Relaxed structures: amorphous SiO2/HfO2 with an oxide layer of 75% W and 25% La

Each slab has the added oxide between SiO2 below and HfO2 above. Learned potentials melted, quenched and relaxed it. DFT then relaxed only its middle, for up to 12 steps.

A slab (Hf24La2O117Si24W6), relaxed in r2SCAN:
173
Lattice="10.5 0 0 0 10.5 0 0 0 30" pbc="T T F"
O 1.002 2.716 5.136
O 2.104 0.169 5.199
O 2.278 7.878 5.158
O 9.487 4.816 5.253
O 1.642 5.239 5.265
O 3.65 2.209 5.401
O 10.461 9.365 5.461
Si 0.465 4.179 5.678
Si 1.547 9.244 5.74
Si 2.14 1.703 5.751
O 4.192 6.049 5.843
O 9.032 7.354 5.844
O 7.857 9.764 5.807
O 6.905 5.936 5.902
Si 2.596 6.413 5.863
O 5.622 3.816 6
Si 8.516 5.862 6.114
O 6.033 1.217 6.173
Si 4.952 2.414 6.349
Si 9.152 8.893 6.272
Si 5.515 5.344 6.516
Si 6.982 0.121 6.875
O 0.287 3.91 7.269
O 1.738 9.137 7.343
O 2.01 1.713 7.387
O 2.138 6.531 7.418
O 8.753 5.523 7.679
O 6.092 9.52 7.705
O 8.085 0.843 7.859
O 4.447 2.524 7.899
O 9.304 9.105 7.908
O 5.449 5.414 8.152
Si 2.284 7.912 8.24
O 3.814 0.083 8.267
Si 3.244 1.565 8.429
Si 9.769 4.477 8.369
O 3.886 8.082 8.489
Si 4.805 9.402 8.676
Si 8.987 10.316 8.898
O 8.883 3.427 9.233
O 0.004 0.217 9.398
O 0.189 5.342 9.367
O 1.372 8.225 9.553
Si 5.476 5.435 9.814
O 2.925 2.094 9.915
O 5.214 9.403 10.216
O 8.343 9.572 10.242
O 6.702 4.481 10.338
Si 0.923 9.638 10.26
O 3.973 5.131 10.456
O 5.851 6.902 10.497
Si 8.163 3.801 10.664
O 2.229 10.349 10.828
Si 10.377 5.788 10.88
O 9.464 7.137 10.891
Si 4.924 8.086 11.116
O 3.402 7.546 11.195
Si 2.853 1.249 11.282
Si 9.118 8.637 11.377
O 7.942 2.456 11.511
O 9.284 4.702 11.464
O 1.386 5.812 11.533
Si 3.035 5.983 11.569
O 0.087 9.286 11.586
O 4.257 0.859 11.921
O 1.972 2.116 12.371
O 6.667 0.409 12.505
O 5.2 8.735 12.603
Si 7.749 1.571 12.854
O 8.473 8.616 12.866
Si 5.197 10.409 12.851
O 9.112 0.648 13.115
O 3.553 5.768 13.071
W 2.344 2.761 14.095
O 3.996 3.125 14.148
O 7.373 2.331 14.185
O 4.642 0.037 14.325
W 8.985 9.729 14.365
O 1.394 4.136 14.725
La 4.229 7.127 14.745
O 10.27 8.609 15.079
O 2.733 8.742 15.137
O 7.467 9.678 15.173
O 2.043 1.449 15.296
O 9.53 0.651 15.599
Hf 3.633 0.007 16.032
O 2.36 6.449 16.238
O 8.122 4.264 16.258
O 4.88 1.716 16.438
La 7.339 1.794 16.371
Hf 1.274 8.15 16.398
O 7.872 7.022 16.639
Hf 1.469 4.711 16.791
O 5.131 6.28 16.842
O 3.209 3.58 16.915
O 10.352 6.027 16.905
O 4.959 9.408 16.9
O 1.786 10.054 16.961
Hf 0.307 0.967 17.069
O 0.368 2.981 17.128
W 8.548 5.59 17.295
O 9.983 9.517 17.806
W 4.43 2.724 17.959
O 6.14 3.157 18.052
O 3.764 0.875 18.378
O 9.117 1.583 18.414
O 6.655 0.584 18.627
O 6.948 5.506 18.599
W 5.178 6.363 18.572
O 3.956 7.809 18.608
O 1.4 7.989 18.675
O 1.522 4.531 18.837
O 4.311 4.727 18.786
Hf 5.205 9.73 18.833
O 6.361 7.97 18.945
O 1.07 1.151 19.038
O 9.201 4.666 18.99
Hf 0.024 3.03 19.286
W 10.428 8.912 19.411
O 9.415 7.433 19.638
O 3.764 2.702 19.866
Hf 2.638 1.034 20.235
Hf 7.861 1.12 20.157
Hf 2.79 7.866 20.341
O 3.739 9.767 20.348
O 9.065 9.867 20.331
Hf 7.681 4.378 20.354
Hf 2.806 4.642 20.375
Hf 7.647 8.111 20.449
O 4.121 6.321 20.514
O 9.076 2.794 20.667
O 1.189 9.528 20.736
O 6.582 2.757 20.768
O 6.567 9.801 20.833
O 1.444 2.876 20.868
O 1.561 6.28 20.883
O 6.936 6.256 20.934
O 2.586 1.024 22.486
O 7.833 1.02 22.474
O 2.59 4.522 22.492
O 7.836 4.527 22.476
O 2.587 8.017 22.485
O 7.835 8.019 22.48
O 0.062 1.023 22.675
O 5.307 1.013 22.674
O 0.063 4.519 22.68
O 5.312 4.516 22.683
O 0.061 8.021 22.674
O 5.31 8.013 22.68
Hf 1.18 2.771 22.974
Hf 6.423 2.765 22.958
Hf 1.181 6.27 22.971
Hf 6.429 6.266 22.968
Hf 1.178 9.77 22.965
Hf 6.424 9.765 22.963
Hf 3.842 1.012 24.07
Hf 9.089 1.02 24.059
Hf 3.845 4.513 24.076
Hf 9.09 4.519 24.062
Hf 3.842 8.011 24.071
Hf 9.093 8.02 24.062
O 2.55 2.764 24.449
O 7.798 2.772 24.425
O 2.55 6.272 24.448
O 7.8 6.271 24.441
O 2.551 9.769 24.437
O 7.798 9.775 24.432
O 4.994 2.759 24.493
O 10.238 2.768 24.495
O 4.994 6.261 24.498
O 10.239 6.272 24.489
O 4.993 9.762 24.496
O 10.239 9.77 24.488

A slab (Hf24La2O117Si24W6), relaxed in r2SCAN:
173
Lattice="10.5 0 0 0 10.5 0 0 0 31" pbc="T T F"
O 3.56 4.599 5.476
O 1.228 3.155 5.679
O 6.222 5.467 5.73
O 5.62 2.829 5.802
O 1.014 5.761 5.829
O 0.452 0.403 6.073
Si 5.069 4.354 6.122
Si 2.032 4.522 6.128
O 8.871 6.285 6.143
O 6.392 0.08 6.187
O 6.923 8.059 6.251
O 0.21 8.219 6.333
Si 7.275 6.494 6.485
Si 0.953 1.858 6.64
Si 10.4 6.647 6.63
Si 6.131 1.59 6.754
Si 10.399 9.663 7.006
Si 7.186 9.444 7.066
O 2.431 1.623 7.249
O 8.786 9.761 7.176
O 7.603 1.926 7.313
O 10.278 2.245 7.694
O 4.848 4.446 7.729
O 2.263 4.556 7.739
O 5.017 1.381 7.907
O 8.531 4.134 8.069
O 7.056 6.276 8.076
Si 8.781 2.547 8.201
O 0.083 6.417 8.24
Si 3.51 1.493 8.441
O 0.661 9.747 8.451
O 6.623 9.384 8.601
Si 3.548 4.322 8.698
Si 7.683 5.137 9.007
O 3.064 0.186 9.25
O 3.448 2.837 9.346
O 8.63 2.033 9.731
Si 1.703 9.932 9.661
O 3.602 5.427 9.846
Si 10.337 6.042 9.793
O 6.579 4.368 9.877
O 8.75 5.818 9.999
O 0.589 4.636 10.179
Si 6.437 9.305 10.224
O 2.313 8.575 10.284
O 4.889 9.13 10.643
O 0.894 0.409 10.674
O 7.04 0.204 10.847
O 7.179 7.996 10.852
O 0.234 7.094 10.963
Si 7.948 1.516 11.114
Si 3.561 8.515 11.345
Si 6.467 4.226 11.495
Si 3.718 5.409 11.468
Si 0.908 4.337 11.748
O 7.14 2.763 11.816
O 3.84 6.986 11.835
O 4.917 4.404 11.885
Si 0.348 1.168 11.952
O 9.216 1.109 12.1
O 0.643 2.768 12.072
O 2.417 4.723 12.108
O 7.192 5.508 12.155
Si 7.38 7.127 12.22
Si 10.381 6.892 12.586
O 3.11 9.456 12.565
O 10.439 5.213 12.71
O 8.845 7.365 12.788
O 1.06 0.565 13.284
O 6.284 7.684 13.298
O 0.742 7.695 13.622
Si 2.55 10.438 13.722
O 3.694 0.975 14.153
O 4.724 5.675 14.648
La 9.916 2.638 14.756
W 5.655 7.072 14.954
O 7.875 1.958 15.211
O 8.238 9.331 15.154
O 2.327 9.712 15.156
O 9.498 4.792 15.592
La 0.17 8.778 15.658
O 6.058 0.27 15.852
O 6.99 6.564 15.888
O 4.551 8.32 15.852
Hf 4.166 0.087 15.96
O 9.867 0.642 16.01
O 1.375 3.11 15.996
W 7.961 0.312 16.076
O 1.998 7.349 16.752
O 3.326 1.533 17.146
O 9.532 7.237 17.056
W 9.443 5.482 17.221
W 2.332 2.963 17.484
W 3.461 7.816 17.57
O 3.603 4.136 17.751
O 3.985 9.668 17.828
O 0.49 4.79 17.914
O 7.945 4.817 17.923
O 4.453 6.415 17.857
O 7.848 10.452 17.853
O 0.81 9.611 18.106
O 1.631 2.74 19.151
O 2.945 8.071 19.334
O 9.711 0.827 19.59
O 5.982 3.522 19.571
Hf 4.411 4.853 19.632
O 5.918 8.73 19.63
O 5.799 0.73 19.72
O 9.461 6.034 19.69
O 9.343 8.882 19.743
O 9.375 3.481 19.787
O 2.416 5.526 19.85
O 6.067 6.017 19.772
W 0.459 9.98 19.765
O 2.287 0.25 19.911
Hf 7.529 9.945 19.864
Hf 0.554 4.657 20.038
Hf 7.67 4.654 20.019
Hf 4.214 9.883 19.979
O 3.904 3.187 20.87
O 0.863 8.493 20.973
Hf 5.8 2.157 21.113
Hf 2.319 1.916 21.192
Hf 9.389 2.089 21.232
Hf 2.498 7.119 21.168
Hf 5.94 7.382 21.22
Hf 9.406 7.382 21.186
O 7.651 8.481 21.422
O 7.733 0.682 21.511
O 0.746 3.224 21.497
O 7.579 3.191 21.489
O 4.13 8.488 21.47
O 4.133 0.75 21.65
O 4.241 5.919 21.572
O 0.564 0.649 21.657
O 0.644 6.026 21.661
O 7.763 5.96 21.666
O 2.412 1.843 23.306
O 5.915 1.847 23.303
O 9.406 1.85 23.307
O 2.428 7.092 23.299
O 5.922 7.096 23.299
O 9.414 7.097 23.305
O 2.421 4.565 23.498
O 5.921 4.568 23.501
O 9.42 4.571 23.508
O 2.417 9.817 23.495
O 5.921 9.82 23.494
O 9.419 9.82 23.497
Hf 0.668 0.433 23.788
Hf 4.169 0.434 23.783
Hf 7.669 0.439 23.786
Hf 0.673 5.681 23.788
Hf 4.172 5.684 23.785
Hf 7.669 5.687 23.791
Hf 2.418 3.097 24.891
Hf 5.917 3.097 24.891
Hf 9.416 3.098 24.895
Hf 2.423 8.345 24.884
Hf 5.921 8.349 24.883
Hf 9.42 8.35 24.889
O 0.662 1.801 25.261
O 4.167 1.803 25.258
O 7.662 1.805 25.264
O 0.672 4.243 25.321
O 4.166 4.247 25.316
O 7.667 4.248 25.32
O 0.677 7.052 25.255
O 4.176 7.054 25.256
O 7.666 7.056 25.263
O 0.67 9.492 25.314
O 4.17 9.496 25.308
O 7.672 9.499 25.311

A slab (Hf24La2O117Si24W6), relaxed in r2SCAN:
173
Lattice="10.5 0 0 0 10.5 0 0 0 30" pbc="T T F"
O 8.038 7.598 5.053
O 1.297 8.131 5.138
O 9.515 9.741 5.075
O 1.598 0.231 5.303
O 1.614 5.299 5.256
O 8.597 4.931 5.438
O 6.602 9.758 5.532
O 2.584 2.646 5.552
Si 0.568 9.525 5.636
Si 8.099 9.102 5.683
O 4.185 0.449 6.013
Si 8.619 6.443 6.017
Si 1.216 6.733 5.979
Si 2.69 1.112 6.135
O 0.085 3.268 6.05
Si 1.607 3.85 6.06
O 10.165 6.702 6.418
Si 9.147 3.828 6.514
O 7.977 2.748 6.68
Si 5.559 10.349 6.671
O 2.138 6.81 7.314
O 8.351 9.051 7.295
O 0.426 9.484 7.262
O 6.371 1.012 7.419
O 7.773 6.522 7.389
O 2.039 4.202 7.579
O 2.243 1.185 7.705
O 9.152 0.88 7.88
Si 7.746 1.691 7.875
O 5.19 9.317 7.903
O 9.245 4.48 8.022
Si 9.56 9.828 8.05
Si 2.451 5.575 8.327
O 6.657 4.666 8.649
Si 8.066 5.465 8.57
O 4.051 5.562 8.572
Si 2.503 0.576 9.172
O 4.109 0.652 9.442
O 7.534 2.098 9.441
Si 5.052 9.816 9.44
Si 5.284 5.009 9.49
O 2.142 9.489 9.478
O 9.658 9.451 9.589
O 1.582 5.702 9.67
O 8.567 6.271 9.867
O 6.47 10.251 10.046
O 1.66 1.379 10.302
O 4.805 3.688 10.293
O 4.401 8.673 10.39
O 5.737 6.091 10.643
Si 7.112 1.102 10.663
Si 2.853 8.878 10.846
Si 1.5 6.066 11.241
Si 9.382 9.741 11.153
O 8.401 0.5 11.437
Si 8.963 6.724 11.36
O 2.208 7.517 11.403
O 6.171 1.903 11.687
O 10.436 6.167 11.713
O 8.832 8.302 11.679
Si 1.528 0.674 11.781
Si 5.134 3.144 11.799
O 2.754 10.089 11.94
O 0.236 10.173 11.88
O 2.185 4.893 12.09
Si 6.221 5.889 12.178
O 7.885 5.95 12.335
O 3.777 2.77 12.555
O 5.904 4.356 12.61
O 1.347 1.766 12.92
O 5.608 7.036 13.109
W 2.391 3.692 13.581
O 0.687 3.972 14.144
O 3.328 4.717 14.548
La 9.014 4.658 14.528
O 5.104 1.162 14.604
Si 5.708 7.488 14.68
O 0.356 9.132 14.658
La 0.406 0.981 15.036
O 9.824 6.727 15.037
O 6.502 8.854 14.978
O 2.619 2.25 15.085
O 6.634 6.269 15.349
O 4.221 7.572 15.322
O 9.133 2.543 15.409
W 3.937 1.188 15.839
W 9.953 8.277 15.94
O 2.737 10.219 15.957
O 9.024 9.969 16.105
Hf 7.098 9.559 16.793
O 8.181 4.631 16.884
O 8.294 7.761 16.881
Hf 3.801 8.687 16.892
O 5.011 10.252 16.96
O 7.124 1.157 17.11
O 4.426 2.287 17.211
W 6.977 5.974 17.216
O 0.746 8.241 17.237
O 0.277 1.488 17.393
Hf 8.677 2.399 17.361
O 0.41 5.037 17.462
O 5.578 5.078 17.52
O 5.737 7.853 17.54
Hf 5.735 1.752 18.643
O 3.247 8.376 18.84
O 9.013 0.91 18.944
O 7.363 2.96 18.947
O 9.88 3.214 18.896
O 7.412 6.472 19.039
O 7.214 9.521 18.951
O 1.888 0.055 19.072
W 0.808 4.681 19.08
O 1.856 3.12 19.161
W 0.385 1.23 19.263
O 1.688 6.333 19.314
Hf 1.026 8.453 19.266
Hf 5.916 7.932 19.618
O 4.921 0.294 19.733
O 4.905 6.203 19.848
O 9.854 7.623 19.845
O 4.9 3.046 19.907
O 10.39 9.993 20.118
O 10.045 4.989 20.45
Hf 8.391 10.06 20.489
Hf 8.562 3.064 20.599
Hf 3.407 10.011 20.627
Hf 8.59 6.443 20.722
Hf 3.304 6.71 20.703
Hf 3.242 3.057 20.755
O 10.423 1.966 20.868
O 2.009 8.383 21.131
O 4.618 8.409 21.08
O 2.512 1.275 21.234
O 7.58 1.288 21.159
O 7.569 4.719 21.231
O 2.418 4.842 21.192
O 7.444 8.218 21.152
O 3.418 3.059 22.839
O 8.67 3.059 22.843
O 3.421 6.559 22.835
O 8.672 6.558 22.841
O 3.42 10.059 22.837
O 8.671 10.059 22.841
O 0.89 3.06 23.033
O 6.14 3.057 23.033
O 0.891 6.56 23.032
O 6.144 6.558 23.032
O 0.892 10.059 23.029
O 6.143 10.059 23.033
Hf 2.006 1.31 23.32
Hf 7.258 1.309 23.325
Hf 2.006 4.811 23.319
Hf 7.257 4.807 23.323
Hf 2.008 8.309 23.318
Hf 7.258 8.309 23.323
Hf 4.669 3.057 24.423
Hf 9.92 3.058 24.427
Hf 4.671 6.558 24.42
Hf 9.921 6.559 24.425
Hf 4.67 10.057 24.423
Hf 9.923 10.058 24.424
O 0.569 1.307 24.847
O 3.375 1.311 24.795
O 5.817 1.308 24.85
O 8.627 1.311 24.8
O 0.568 4.809 24.848
O 3.374 4.813 24.794
O 5.815 4.807 24.845
O 8.625 4.81 24.799
O 0.569 8.309 24.846
O 3.376 8.312 24.793
O 5.817 8.307 24.846
O 8.626 8.311 24.798

A slab (Hf24La2O117Si24W6), relaxed in r2SCAN:
173
Lattice="10.5 0 0 0 10.5 0 0 0 30" pbc="T T F"
O 3.55 8.438 5.016
O 6.117 7.909 5.078
O 8.722 7.001 5.249
O 0.806 8.001 5.211
O 2.307 5.9 5.457
Si 2.321 7.546 5.638
O 5.354 0.035 5.675
O 6.654 5.325 5.718
Si 4.986 8.916 5.703
Si 7.18 6.887 5.808
O 6.625 2.439 6.08
Si 10.06 7.42 6.115
O 7.717 10.283 6.544
Si 6.469 0.862 6.6
O 0.992 3.598 6.651
Si 6.401 3.985 6.661
Si 1.484 5.181 6.706
O 0.138 6.085 6.875
O 4.889 4.062 7.231
O 9.618 8.591 7.166
O 7.299 7.582 7.294
O 2.421 7.739 7.253
O 4.834 8.659 7.309
Si 8.091 9.01 7.531
O 7.447 4.266 7.86
O 2.571 5.163 7.932
Si 1.266 2.675 7.986
O 0.709 1.144 8.099
Si 3.432 8.661 8.103
O 2.777 10.134 8.096
O 6.251 1.048 8.225
O 2.889 2.609 8.177
Si 3.678 4.028 8.297
Si 1.535 0.073 9.039
O 7.643 9.392 9.017
O 0.576 3.741 9.209
O 9.023 5.589 9.285
Si 7.157 0.38 9.42
Si 7.771 4.58 9.426
O 3.786 7.997 9.505
O 0.842 9.182 9.546
O 0.926 6.455 9.653
O 8.605 1.016 9.835
O 4.126 4.187 9.817
Si 10.476 5.141 9.882
O 6.49 5.101 10.281
O 1.959 0.902 10.352
O 8.386 3.423 10.378
Si 0.922 7.856 10.482
O 6.151 0.475 10.657
Si 5.038 4.848 10.964
Si 8.879 2.053 11.064
Si 3.821 7.736 11.095
O 4.426 6.266 11.416
O 10.169 5.201 11.534
O 2.213 7.809 11.486
O 10.165 7.841 11.502
O 10.432 2.069 11.58
Si 1.412 1.364 11.817
O 4.485 8.893 11.94
Si 6.569 0.606 12.218
O 4.999 3.783 12.216
O 7.84 1.653 12.261
O 2.736 2.237 12.386
Si 9.826 6.538 12.426
O 7.023 9.652 12.729
O 1.312 0.135 12.814
O 5.177 1.218 12.905
Si 4.219 2.582 12.974
O 8.472 6.974 13.165
La 3.259 9.791 13.531
O 2.795 4.762 13.619
O 0.414 6.393 13.68
Hf 8.187 8.778 14.076
O 3.175 7.468 14.175
W 2.077 6.118 14.371
O 4.066 2.65 14.648
O 7.788 0.271 14.808
O 9.998 8.977 14.843
O 7.011 2.881 15.094
O 7.405 7.931 15.746
O 4.263 10.138 15.729
W 7.742 1.618 15.983
O 1.63 2.983 16.032
O 2.042 5.81 16.161
W 3.309 2.768 16.341
Si 10.313 9.425 16.371
O 9.3 2.451 16.54
O 1.001 0.062 16.555
O 5.764 5.783 16.639
O 8.634 5.465 16.677
O 2.901 8.181 16.813
W 7.312 6.576 16.924
O 9.061 10.32 16.979
O 3.787 4.24 17.244
O 6.491 1.332 17.305
O 0.136 8.17 17.349
O 3.489 1.323 17.387
W 3.826 9.618 17.363
Hf 3.817 6.418 17.529
O 5.163 8.224 17.578
Hf 10.37 1.212 17.82
La 0.326 4.983 17.837
O 1.005 2.719 18.62
O 7.459 6.985 18.703
O 2.258 6.494 18.883
O 2.542 9.602 18.884
O 4.934 10.172 18.987
O 8.532 1.73 19.062
Hf 6.507 1.062 19.312
O 4.777 6.421 19.292
O 10.111 6.543 19.305
Hf 0.722 8.295 19.336
O 0.034 10.263 19.294
Hf 5.985 8.295 19.61
O 7.443 9.812 19.559
O 3.377 3.151 19.845
O 6.2 3.103 19.899
O 10.049 4.151 20.132
Hf 1.205 2.951 20.583
Hf 8.514 3.055 20.703
Hf 3.319 6.469 20.735
Hf 8.687 6.616 20.725
Hf 3.435 10.145 20.687
Hf 9.107 10.402 20.727
O 4.518 8.384 20.922
O 9.768 8.446 20.852
O 4.86 1.188 20.996
W 4.696 3.143 20.966
O 10.092 1.717 21.125
O 2.044 8.203 21.091
O 2.144 1.176 21.209
O 1.996 4.833 21.228
O 7.674 4.882 21.205
O 7.191 7.87 21.181
O 7.483 1.254 21.264
O 4.73 4.867 21.415
O 3.372 3.038 22.843
O 8.621 3.035 22.841
O 3.373 6.527 22.841
O 8.621 6.532 22.84
O 3.375 10.028 22.837
O 8.628 10.03 22.84
O 0.842 3.031 23.032
O 6.093 3.032 23.035
O 0.843 6.529 23.032
O 6.094 6.53 23.037
O 0.848 10.031 23.039
O 6.098 10.029 23.029
Hf 1.959 1.282 23.322
Hf 7.211 1.282 23.317
Hf 1.962 4.781 23.323
Hf 7.211 4.781 23.323
Hf 1.962 8.279 23.319
Hf 7.214 8.28 23.323
Hf 4.624 3.03 24.428
Hf 9.873 3.031 24.426
Hf 4.625 6.529 24.429
Hf 9.876 6.53 24.426
Hf 4.627 10.028 24.421
Hf 9.875 10.029 24.428
O 3.328 1.283 24.792
O 5.769 1.278 24.842
O 8.575 1.284 24.794
O 0.523 4.778 24.849
O 3.329 4.788 24.802
O 8.58 4.788 24.799
O 0.524 8.278 24.849
O 3.332 8.281 24.791
O 5.774 8.282 24.849
O 8.582 8.282 24.798
O 0.518 1.282 24.851
O 5.773 4.777 24.853

A slab (Hf24La2O117Si24W6), relaxed in r2SCAN:
173
Lattice="10.5 0 0 0 10.5 0 0 0 30" pbc="T T F"
O 10.174 3.996 5.011
O 0.719 6.55 5.079
O 10.313 9.225 5.171
O 7.575 3.194 5.313
O 9.475 1.37 5.402
O 2.319 4.42 5.389
O 6.128 1.006 5.489
Si 0.816 5 5.643
Si 9.132 2.937 5.719
O 4.923 3.544 5.663
Si 0.765 8.012 5.782
O 2.261 8.677 5.843
O 4.152 6.164 5.931
Si 6.217 2.586 5.99
Si 10.264 0.127 6.056
O 5.412 8.695 6.065
O 3.888 0.28 6.242
Si 3.755 4.588 6.162
O 1.303 0.606 6.272
Si 5.433 10.312 6.383
Si 2.505 10.096 6.645
Si 4.936 7.294 6.808
O 0.504 5.069 7.241
O 9.269 3.171 7.323
O 6.242 6.45 7.255
O 0.287 7.834 7.327
O 9.679 10.195 7.519
O 6.409 2.52 7.615
O 3.454 4.271 7.726
O 8.171 8.088 7.676
O 6.099 10.469 7.866
Si 9.75 4.507 8.108
O 4.032 7.667 8.112
Si 9.619 8.668 8.076
O 8.523 5.543 8.235
Si 7.463 6.754 8.248
O 2.544 9.824 8.237
Si 6.594 1.3 8.676
Si 3.39 8.773 9.104
O 8.075 0.945 9.181
Si 3.175 4.17 9.33
O 2.178 2.861 9.44
O 10.29 4.037 9.579
O 9.831 8.395 9.645
O 6.846 7.073 9.7
O 5.711 1.669 9.962
O 4.652 4.226 10.05
O 4.555 9.477 9.984
O 2.295 8.174 10.111
O 10.32 1.523 10.249
Si 0.742 2.858 10.228
O 2.366 5.279 10.274
Si 8.84 0.985 10.61
Si 9.548 8.586 11.226
Si 6.826 7.128 11.31
O 8.938 10.065 11.362
Si 6.194 1.708 11.514
O 7.815 1.81 11.565
Si 5.118 4.471 11.608
Si 4.782 9.516 11.593
O 8.38 7.525 11.74
Si 2.111 8.386 11.705
O 1.197 2.931 11.789
O 6.245 5.659 11.77
Si 2.426 5.531 11.907
O 5.777 8.24 11.898
O 0.504 8.541 11.98
O 5.535 0.352 12.128
O 5.674 3.072 12.19
O 3.251 9.469 12.205
O 3.756 4.759 12.443
O 2.674 7.046 12.368
O 1.058 5.201 12.711
W 0.663 3.501 13.507
O 9.642 2.735 13.578
O 1.853 2.698 14.555
O 10.372 9.723 14.906
O 0.091 4.711 15.059
O 6.519 9.737 15.348
O 4.406 1.127 15.766
O 5.15 4.146 16.077
O 8.721 7.777 16.186
O 1.326 7.749 16.316
W 10.279 8.699 16.266
W 5.903 0.489 16.424
La 3.239 3.123 16.523
O 2.076 5.224 16.626
O 7.086 1.794 16.665
O 8.441 4.221 16.669
O 3.988 7.5 16.695
La 6.476 7.65 16.682
W 10.19 4.507 16.802
Hf 6.548 3.801 17.372
W 2.625 6.713 17.503
O 0.392 3.055 17.582
O 10.321 9.725 17.744
O 10.328 5.979 17.802
O 5.636 9.873 17.823
O 6.31 5.754 18.018
O 5.018 2.614 18.247
O 3.624 5.732 18.662
O 1.723 7.449 19.046
O 6.989 3.565 19.424
O 1.409 0.953 19.549
O 6.752 7.986 19.467
O 1.517 4.349 19.639
O 9.381 0.966 19.684
O 9.479 4.36 19.713
O 4.258 8.022 19.695
O 4.207 0.896 19.812
O 6.628 0.95 19.752
Hf 5.394 6.275 19.755
O 9.621 7.886 19.785
Hf 0.059 9.822 19.774
Hf 0.267 2.664 19.927
Hf 0.168 6.066 19.924
Hf 5.504 9.646 20.005
W 5.417 2.456 20.126
O 4.716 4.243 20.227
Hf 8.038 4.282 21.13
O 6.924 6.018 21.092
Hf 2.835 7.842 21.135
Hf 8.084 7.831 21.107
O 1.611 9.473 21.089
Hf 2.701 0.818 21.164
Hf 8.057 0.873 21.213
Hf 2.842 4.426 21.161
O 1.66 2.632 21.43
O 1.624 6.184 21.364
O 6.921 9.577 21.431
O 4.14 2.458 21.63
O 6.731 2.593 21.586
O 9.386 2.615 21.608
O 9.379 6.076 21.609
O 4.141 6.203 21.601
O 4.125 9.619 21.644
O 9.407 9.689 21.571
O 2.98 0.866 23.282
O 8.23 0.868 23.287
O 2.971 4.351 23.285
O 8.221 4.352 23.287
O 2.978 7.855 23.284
O 8.23 7.855 23.285
O 0.254 0.857 23.477
O 5.505 0.861 23.48
O 0.248 4.354 23.482
O 5.497 4.36 23.486
O 0.254 7.852 23.474
O 5.5 7.856 23.481
Hf 4.384 2.608 23.772
Hf 9.631 2.604 23.773
Hf 4.384 6.107 23.773
Hf 9.636 6.103 23.77
Hf 4.39 9.61 23.769
Hf 9.641 9.604 23.767
Hf 1.721 0.857 24.865
Hf 6.972 0.86 24.87
Hf 1.716 4.352 24.869
Hf 6.968 4.357 24.873
Hf 1.72 7.852 24.865
Hf 6.97 7.857 24.867
O 3.008 2.606 25.243
O 8.258 2.608 25.248
O 3.008 6.105 25.24
O 8.261 6.105 25.238
O 3.012 9.608 25.233
O 8.264 9.609 25.234
O 0.566 2.604 25.299
O 5.817 2.608 25.301
O 0.569 6.105 25.297
O 5.819 6.112 25.302
O 0.573 9.602 25.292
O 5.824 9.608 25.295
